Relaxed structures from a DFT study of CH3NCH adsorbed on Al/Sc-terminated Al3Sc(111)

They can include metastable forms and reference structures, such as a clean host or a free molecule. Learned potentials proposed many of the starting structures, and made any amorphous part.

A slab (Al48C2H4NSc16), relaxed in rev-vdW-DF2 with the first 32 atoms held:
71
Lattice="11.5808 0 0 -5.7904 10.0292 0 0 0 25" pbc="T T F"
Sc 0 0 6
Al 2.895 0 6
Sc 5.79 0 6
Al 8.686 0 6
Al -1.448 2.507 6
Al 1.448 2.507 6
Al 4.343 2.507 6
Al 7.238 2.507 6
Sc -2.895 5.015 6
Al 0 5.015 6
Sc 2.895 5.015 6
Al 5.79 5.015 6
Al -4.343 7.522 6
Al -1.448 7.522 6
Al 1.448 7.522 6
Al 4.343 7.522 6
Al 1.448 0.836 8.364
Al 4.343 0.836 8.364
Al 7.238 0.836 8.364
Al 10.133 0.836 8.364
Sc 0 3.343 8.364
Al 2.895 3.343 8.364
Sc 5.79 3.343 8.364
Al 8.686 3.343 8.364
Al -1.448 5.85 8.364
Al 1.448 5.85 8.364
Al 4.343 5.85 8.364
Al 7.238 5.85 8.364
Sc -2.895 8.358 8.364
Al 0 8.358 8.364
Sc 2.895 8.358 8.364
Al 5.79 8.358 8.364
Al -0.026 1.674 10.728
Al 5.796 1.692 10.744
Sc 8.681 1.669 10.721
Al -1.465 4.161 10.734
Al 4.348 4.186 10.746
Sc -0.005 6.691 10.74
Sc 5.798 6.692 10.724
Al 1.469 9.188 10.745
Sc 2.887 1.687 10.763
Al 1.384 4.152 10.819
Al 7.186 4.157 10.775
Al -2.9 6.722 10.762
Al 2.898 6.696 10.761
Al -4.317 9.188 10.762
Al -1.481 9.183 10.776
Al 4.301 9.159 10.768
Sc 8.662 5.022 13.046
Sc 5.787 10.015 13.039
Sc 5.819 0.002 13.051
Al 4.497 2.518 13.106
Sc 2.885 4.988 13.094
Al -0.109 5.084 13.146
Al -1.424 2.513 13.179
Al -1.479 7.555 13.236
Al 1.536 7.598 13.167
Al 1.432 2.404 13.271
Al 7.262 2.507 13.271
Al 5.799 4.993 13.252
Al -4.325 7.543 13.272
Al 4.345 7.529 13.262
Al -2.891 10.004 13.267
Al 2.907 10.017 13.256
N 1.842 3.655 14.72
C 1.111 4.816 14.681
H 1.075 5.402 15.613
H 3.119 2.386 15.831
C 2.48 3.266 15.988
H 3.099 4.088 16.383
H 1.704 3.018 16.732

A slab (Al48C2H4NSc16), relaxed in rev-vdW-DF2 with the first 32 atoms held:
71
Lattice="11.5808 0 0 -5.7904 10.0292 0 0 0 25" pbc="T T F"
Sc 0 0 6
Al 2.895 0 6
Sc 5.79 0 6
Al 8.686 0 6
Al -1.448 2.507 6
Al 1.448 2.507 6
Al 4.343 2.507 6
Al 7.238 2.507 6
Sc -2.895 5.015 6
Al 0 5.015 6
Sc 2.895 5.015 6
Al 5.79 5.015 6
Al -4.343 7.522 6
Al -1.448 7.522 6
Al 1.448 7.522 6
Al 4.343 7.522 6
Al 1.448 0.836 8.364
Al 4.343 0.836 8.364
Al 7.238 0.836 8.364
Al 10.133 0.836 8.364
Sc 0 3.343 8.364
Al 2.895 3.343 8.364
Sc 5.79 3.343 8.364
Al 8.686 3.343 8.364
Al -1.448 5.85 8.364
Al 1.448 5.85 8.364
Al 4.343 5.85 8.364
Al 7.238 5.85 8.364
Sc -2.895 8.358 8.364
Al 0 8.358 8.364
Sc 2.895 8.358 8.364
Al 5.79 8.358 8.364
Sc 2.9 1.668 10.714
Al -1.465 4.164 10.719
Sc 5.807 6.684 10.699
Al 1.455 9.207 10.723
Al -0.001 1.699 10.763
Al 5.782 1.715 10.761
Sc 8.683 1.664 10.75
Al 1.419 4.155 10.773
Al 4.352 4.178 10.771
Al 7.195 4.158 10.763
Al -2.892 6.717 10.763
Sc 0.015 6.685 10.782
Al 2.904 6.727 10.792
Al -4.302 9.177 10.754
Al -1.47 9.179 10.763
Al 4.329 9.178 10.754
Sc 5.791 0.018 13.04
Sc 8.652 5.002 13.048
Sc -5.769 10.023 13.036
Al -0.105 4.888 13.127
Sc 2.853 5.039 13.114
Al 4.427 7.547 13.149
Al 1.481 2.441 13.221
Al -1.436 2.495 13.236
Al 4.365 2.532 13.247
Al 5.776 4.99 13.241
Al -4.313 7.541 13.245
Al -1.489 7.553 13.199
Al 1.479 7.619 13.245
Al -2.894 9.999 13.245
Al 2.903 9.981 13.247
Al 7.217 2.516 13.271
C 1.032 5.23 14.705
N 1.758 6.383 14.748
H 0.976 4.648 15.639
H 2.977 7.686 15.883
C 2.363 6.786 16.028
H 3 5.982 16.43
H 1.567 7.006 16.758

A slab (Al48C2H4NSc16), relaxed in rev-vdW-DF2 with the first 32 atoms held:
71
Lattice="11.5808 0 0 -5.7904 10.0292 0 0 0 25" pbc="T T F"
Sc 0 0 6
Al 2.895 0 6
Sc 5.79 0 6
Al 8.686 0 6
Al -1.448 2.507 6
Al 1.448 2.507 6
Al 4.343 2.507 6
Al 7.238 2.507 6
Sc -2.895 5.015 6
Al 0 5.015 6
Sc 2.895 5.015 6
Al 5.79 5.015 6
Al -4.343 7.522 6
Al -1.448 7.522 6
Al 1.448 7.522 6
Al 4.343 7.522 6
Al 1.448 0.836 8.364
Al 4.343 0.836 8.364
Al 7.238 0.836 8.364
Al 10.133 0.836 8.364
Sc 0 3.343 8.364
Al 2.895 3.343 8.364
Sc 5.79 3.343 8.364
Al 8.686 3.343 8.364
Al -1.448 5.85 8.364
Al 1.448 5.85 8.364
Al 4.343 5.85 8.364
Al 7.238 5.85 8.364
Sc -2.895 8.358 8.364
Al 0 8.358 8.364
Sc 2.895 8.358 8.364
Al 5.79 8.358 8.364
Al 0.013 1.663 10.725
Sc 2.91 1.668 10.728
Al 5.777 1.681 10.729
Sc 8.679 1.669 10.701
Al -1.456 4.196 10.724
Sc -0.003 6.707 10.727
Sc 5.78 6.687 10.695
Al 1.435 9.185 10.719
Al 1.419 4.168 10.805
Al 4.376 4.166 10.757
Al 7.211 4.153 10.821
Al -2.907 6.687 10.826
Al 2.898 6.739 10.769
Al -4.343 9.185 10.808
Al -1.514 9.156 10.771
Al 4.307 9.19 10.81
Al -1.061 2.726 13.025
Sc 2.959 5.053 13.04
Sc -0.04 10.003 13.013
Sc 11.509 0.114 13.139
Sc 8.757 4.834 13.179
Al 5.82 5.029 13.204
Al 4.365 7.562 13.225
Al 2.792 10.011 13.235
Al 1.593 2.549 13.294
Al 4.376 2.522 13.262
Al 7.1 2.459 13.257
Al 0.128 5.133 13.3
Al -4.334 7.53 13.287
Al -1.492 7.506 13.287
Al 1.494 7.568 13.29
Al -2.928 9.99 13.272
N 9.666 1.344 14.289
C 8.895 2.676 14.285
H 8.857 3.061 15.321
H 10.857 0.103 15.555
C 10.211 1.009 15.614
H -0.769 1.837 16.026
H 9.4 0.755 16.32

A slab (Al48C2H4NSc16), relaxed in rev-vdW-DF2 with the first 32 atoms held:
71
Lattice="11.5808 0 0 -5.7904 10.0292 0 0 0 25" pbc="T T F"
Sc 0 0 6
Al 2.895 0 6
Sc 5.79 0 6
Al 8.686 0 6
Al -1.448 2.507 6
Al 1.448 2.507 6
Al 4.343 2.507 6
Al 7.238 2.507 6
Sc -2.895 5.015 6
Al 0 5.015 6
Sc 2.895 5.015 6
Al 5.79 5.015 6
Al -4.343 7.522 6
Al -1.448 7.522 6
Al 1.448 7.522 6
Al 4.343 7.522 6
Al 1.448 0.836 8.364
Al 4.343 0.836 8.364
Al 7.238 0.836 8.364
Al 10.133 0.836 8.364
Sc 0 3.343 8.364
Al 2.895 3.343 8.364
Sc 5.79 3.343 8.364
Al 8.686 3.343 8.364
Al -1.448 5.85 8.364
Al 1.448 5.85 8.364
Al 4.343 5.85 8.364
Al 7.238 5.85 8.364
Sc -2.895 8.358 8.364
Al 0 8.358 8.364
Sc 2.895 8.358 8.364
Al 5.79 8.358 8.364
Sc 2.892 1.661 10.723
Al 5.8 1.694 10.749
Sc 8.681 1.678 10.731
Sc -0.002 6.699 10.698
Sc 5.789 6.701 10.702
Al -0.017 1.701 10.753
Al -1.426 4.17 10.764
Al 1.43 4.162 10.817
Al 4.351 4.165 10.812
Al 7.201 4.168 10.774
Al -2.897 6.734 10.764
Al 2.892 6.695 10.796
Al -4.328 9.181 10.756
Al -1.47 9.178 10.759
Al 1.475 9.18 10.767
Al 4.304 9.178 10.774
Sc -2.898 5.026 13.048
Sc 5.792 0.003 13.056
Sc 11.575 0.004 13.053
Al -1.428 2.53 13.248
Al 1.371 2.491 13.201
Al 4.419 2.498 13.185
Al -0.068 5.032 13.153
Al 5.842 5.03 13.161
Al 1.467 7.564 13.22
Al 4.328 7.556 13.232
Al -2.904 9.975 13.168
Al 7.222 2.525 13.252
Sc 2.893 4.964 13.257
Al -1.46 7.54 13.257
Al -4.333 7.55 13.26
Al 2.889 10.012 13.269
C 2.896 3.153 14.678
N 2.907 4.377 15.239
H 2.908 2.276 15.353
C 2.937 4.565 16.67
H 2.942 5.638 16.903
H 2.053 4.101 17.144
H 3.839 4.099 17.107

A slab (Al48C2H4NSc16), relaxed in rev-vdW-DF2 with the first 32 atoms held:
71
Lattice="11.5808 0 0 -5.7904 10.0292 0 0 0 25" pbc="T T F"
Sc 0 0 6
Al 2.895 0 6
Sc 5.79 0 6
Al 8.686 0 6
Al -1.448 2.507 6
Al 1.448 2.507 6
Al 4.343 2.507 6
Al 7.238 2.507 6
Sc -2.895 5.015 6
Al 0 5.015 6
Sc 2.895 5.015 6
Al 5.79 5.015 6
Al -4.343 7.522 6
Al -1.448 7.522 6
Al 1.448 7.522 6
Al 4.343 7.522 6
Al 1.448 0.836 8.364
Al 4.343 0.836 8.364
Al 7.238 0.836 8.364
Al 10.133 0.836 8.364
Sc 0 3.343 8.364
Al 2.895 3.343 8.364
Sc 5.79 3.343 8.364
Al 8.686 3.343 8.364
Al -1.448 5.85 8.364
Al 1.448 5.85 8.364
Al 4.343 5.85 8.364
Al 7.238 5.85 8.364
Sc -2.895 8.358 8.364
Al 0 8.358 8.364
Sc 2.895 8.358 8.364
Al 5.79 8.358 8.364
Al 4.36 4.199 10.739
Al 7.206 4.191 10.743
Sc -0.001 6.671 10.717
Sc 5.787 6.705 10.719
Al -4.332 9.182 10.743
Al 1.446 9.171 10.748
Al -0.003 1.71 10.774
Sc 2.912 1.669 10.769
Al 5.79 1.729 10.768
Sc 8.662 1.675 10.761
Al -1.435 4.158 10.764
Al 1.417 4.16 10.769
Al -2.893 6.731 10.768
Al 2.886 6.736 10.765
Al -1.46 9.164 10.75
Al 4.309 9.184 10.759
Al 4.297 2.637 13.145
Sc 2.881 5.048 13.054
Sc 8.679 5.011 13.05
Al -2.965 9.933 13.126
Sc 5.784 10.025 13.052
Sc 5.772 0.063 13.152
Al 5.792 5.042 13.187
Al -1.467 7.493 13.225
Al 1.454 7.544 13.235
Al 2.936 9.944 13.159
Al -1.427 2.535 13.269
Al 1.421 2.527 13.283
Al 7.279 2.55 13.281
Al -0.017 4.998 13.272
Al -4.324 7.526 13.254
Al 4.326 7.528 13.258
C 5.686 1.866 14.644
N 5.391 0.614 15.095
H 5.746 2.669 15.399
C 5.072 0.38 16.482
H -0.957 9.348 16.633
H 4.205 0.991 16.797
H 5.926 0.649 17.129
